Relaxed structures: Pa-3 PdSb2(100) on Fm-3m KH(100)

2 cells of PdSb2(100) on 5 of KH(100), with [01-1] along [01-3]; the film is strained by −3.2% and −3.2% in the plane and +3.1% along its normal. The learned potential PET-MAD placed the film on the substrate, for up to three pairs of terminations. DFT then relaxed up to 6 Å on each side of the interface, with the rest of the substrate held and the rest of the film rigid, and the same atoms of each slab alone.

The interface (35 H, 35 K, 16 Pd and 32 Sb atoms), relaxed in r2SCAN+rVV10:
118
Lattice="3.9764 7.9528 0 -7.9528 3.9764 0 0 0 46.08" pbc="T T F"
K 0 0 7.017
K -3.977 3.976 7.017
K 0 3.976 7.017
K -3.977 7.953 7.017
K 0 7.953 7.017
H -1.993 1.987 7.063
H -5.97 5.963 7.063
H -1.993 5.963 7.063
H 1.983 5.963 7.063
H -1.994 9.94 7.063
H -0.002 0.004 9.827
K -1.979 1.996 9.831
H -3.978 3.98 9.827
H -0.002 3.98 9.827
K -5.955 5.973 9.831
K -1.979 5.973 9.831
K 1.997 5.973 9.831
H -3.978 7.957 9.827
H -0.002 7.957 9.827
K -1.979 9.949 9.831
K 0 0 12.638
H -1.988 1.988 12.638
K -3.976 3.976 12.638
K 0 3.976 12.638
H -5.965 5.965 12.638
H -1.988 5.965 12.638
H 1.988 5.965 12.638
K -3.976 7.953 12.638
K 0 7.953 12.638
H -1.988 9.941 12.638
H 0 0 15.449
K -1.988 1.988 15.449
H -3.976 3.976 15.449
H 0 3.976 15.449
K -5.965 5.965 15.449
K -1.988 5.965 15.449
K 1.988 5.965 15.449
H -3.976 7.953 15.449
H 0 7.953 15.449
K -1.988 9.941 15.449
K 0 0 18.261
H -1.988 1.988 18.261
K -3.976 3.976 18.261
K 0 3.976 18.261
H -5.965 5.965 18.261
H -1.988 5.965 18.261
H 1.988 5.965 18.261
K -3.976 7.953 18.261
K 0 7.953 18.261
H -1.988 9.941 18.261
K -1.962 1.993 21.072
H -3.969 3.959 21.104
H 0.016 3.971 21.118
K 2.002 5.947 21.073
K -5.953 5.959 21.095
K -1.99 5.959 21.068
H -3.976 7.945 21.112
H 0.022 7.954 21.071
K -1.992 9.935 21.063
H -3.975 11.925 21.107
H -1.959 5.972 23.808
K 0.025 7.959 23.831
H -1.981 9.932 23.828
H -1.944 1.969 23.895
K -3.944 3.92 23.945
H -5.939 5.925 23.902
H 2 5.948 23.88
K 0.004 4.019 24.003
K -3.947 7.936 24.013
K -3.942 11.898 23.954
Sb 0.582 2.111 27.091
Sb -3.962 5.745 27.13
Sb 1.99 7.736 27.105
Sb -1.436 8.033 27.14
Pd -1.584 5.645 28.235
Pd -5.523 7.565 28.213
Pd 0.426 9.548 28.209
Pd -3.572 11.641 28.183
Sb -1.501 3.086 28.817
Sb -5.021 3.687 28.818
Sb 0.956 5.671 28.807
Sb -3.502 9.092 28.816
Sb -2.861 5.98 30.483
Sb -6.357 6.54 30.473
Sb 3.108 7.97 30.462
Sb -0.395 8.521 30.467
Pd 1.123 6.509 31.347
Pd -2.861 8.506 31.349
Pd -0.87 2.534 31.355
Pd -4.849 4.516 31.354
Sb -3.364 2.506 32.242
Sb -0.887 5.031 32.245
Sb -5.355 8.476 32.247
Sb -2.884 10.997 32.243
Sb 0.104 2.05 33.779
Sb -4.361 5.489 33.782
Sb 1.604 7.477 33.782
Sb -1.884 8.015 33.779
Pd -1.874 5.516 34.677
Pd -5.848 7.495 34.678
Pd 0.117 9.483 34.678
Pd -3.863 11.48 34.677
Sb -1.873 3.014 35.554
Sb -5.359 3.532 35.556
Sb 0.605 5.52 35.556
Sb -3.861 8.978 35.554
Sb -2.651 6 37.245
Sb -6.175 6.634 37.243
Sb 3.314 7.988 37.245
Sb -0.211 8.622 37.243
Pd -0.764 2.597 37.859
Pd -4.721 4.525 37.864
Pd 1.244 6.513 37.864
Pd -2.752 8.562 37.859
Sb -3.165 2.702 38.988
Sb -0.614 4.986 38.99
Sb -5.153 8.666 38.988
Sb -2.602 10.95 38.99

The strained slab of Pa-3 PdSb2(100) alone (16 Pd and 32 Sb atoms), relaxed in r2SCAN+rVV10:
48
Lattice="3.9764 7.9528 0 -7.9528 3.9764 0 0 0 25.6" pbc="T T F"
Sb 0.677 2.108 6.915
Sb -3.859 5.777 6.916
Sb 2.105 7.765 6.916
Sb -1.311 8.073 6.915
Pd -1.481 5.689 8.025
Pd -5.426 7.582 8.025
Pd 0.539 9.571 8.025
Pd -3.469 11.654 8.025
Sb -1.399 3.132 8.611
Sb -4.906 3.713 8.612
Sb 1.058 5.701 8.612
Sb -3.387 9.097 8.611
Sb -2.779 6.001 10.267
Sb -6.277 6.555 10.267
Sb 3.185 7.989 10.267
Sb -0.312 8.543 10.267
Pd -0.786 2.559 11.146
Pd -4.76 4.54 11.148
Pd 1.205 6.528 11.148
Pd -2.774 8.524 11.146
Sb -3.279 2.535 12.037
Sb -0.805 5.052 12.037
Sb -5.267 8.5 12.037
Sb -2.793 11.017 12.037
Sb 0.22 2.085 13.575
Sb -4.244 5.524 13.579
Sb 1.72 7.512 13.579
Sb -1.768 8.05 13.575
Pd -1.758 5.55 14.474
Pd -5.731 7.53 14.475
Pd 0.233 9.518 14.475
Pd -3.746 11.515 14.474
Sb -1.757 3.049 15.35
Sb -5.243 3.567 15.352
Sb 0.722 5.555 15.352
Sb -3.745 9.013 15.35
Sb -2.534 6.035 17.042
Sb -6.059 6.668 17.04
Sb 3.43 8.023 17.042
Sb -0.094 8.657 17.04
Pd -0.647 2.632 17.655
Pd -4.604 4.56 17.66
Pd 1.36 6.548 17.66
Pd -2.636 8.597 17.655
Sb -3.049 2.737 18.784
Sb -0.498 5.021 18.787
Sb -5.037 8.701 18.784
Sb -2.486 10.985 18.787
